Relaxed structures from a DFT study of the aqueous cleavage of the Ga-As bond of Ga(OH)2(H2O)-AsH2 (a cluster model of GaAs) by water; 1 further explicit water, hydrolysis

They can include metastable forms and fragments. Learned potentials proposed many of the starting structures.

The reactants' complex (1 As, 1 Ga, 10 H and 5 O atoms, singlet), relaxed in B3LYP-D4 in a continuum of water:
17
pbc="F F F"
O 0.42 0.743 -1.973
Ga 0.264 -0.784 -0.929
O -1.46 -0.554 -0.231
O 0.737 2.01 1.695
As 1.092 -2.956 -1.635
O -1.879 1.66 1.183
O 1.462 -0.237 0.617
H 1.23 0.73 -2.503
H -1.783 -1.354 0.21
H 1.089 2.759 1.189
H -0.243 1.999 1.509
H 0.593 -3.624 -0.355
H -0.197 -3.273 -2.389
H -1.773 0.828 0.636
H -2.296 2.304 0.592
H 1.537 -0.897 1.326
H 1.208 0.646 1.057

The products' complex (1 As, 1 Ga, 10 H and 5 O atoms, singlet), relaxed in B3LYP-D4 in a continuum of water:
17
pbc="F F F"
O 2.286 -0.501 0.216
Ga 0.943 0.397 1.127
O 0.502 2.092 0.579
O -0.586 -0.752 0.571
As -2.315 1.099 -1.653
O 1.141 0.24 2.943
O 0.835 -2.619 -0.626
H 3.103 -0.564 0.733
H 0.191 2.097 -0.34
H 0.975 -3.427 -0.108
H -1.193 -0.295 -0.061
H -1.423 2.121 -2.341
H -3.026 0.685 -2.932
H 1.573 -2.007 -0.368
H 0.592 0.881 3.419
H -0.226 -1.565 0.096
H -3.371 2.118 -1.255

An intermediate (1 As, 1 Ga, 10 H and 5 O atoms, singlet), relaxed in B3LYP-D4 in a continuum of water:
17
pbc="F F F"
O -1.291 1.516 -0.474
Ga -1.247 -0.134 0.377
O -2.873 -0.901 0.793
O -0.246 0.163 1.911
As 0.055 -1.681 -1.11
O 2.305 0.665 1.154
O 1.364 1.855 -1.23
H -1.878 1.503 -1.245
H -3.336 -1.209 -0.001
H 1.391 0.476 1.497
H -0.29 -0.59 2.52
H -0.128 -1.472 -2.583
H -0.228 -3.145 -0.955
H 2.673 1.32 1.766
H 1.783 1.466 -0.431
H 0.401 1.788 -1.032
H 1.545 -1.621 -0.956

A reactant or product on its own (4 H and 2 O atoms, singlet), relaxed in B3LYP-D4 in a continuum of water:
6
pbc="F F F"
O 1.176 1.044 -0.492
O -0.824 -0.734 0.355
H 0.482 0.412 -0.198
H 1.789 0.507 -1.016
H -0.92 -0.749 1.321
H -1.702 -0.481 0.03
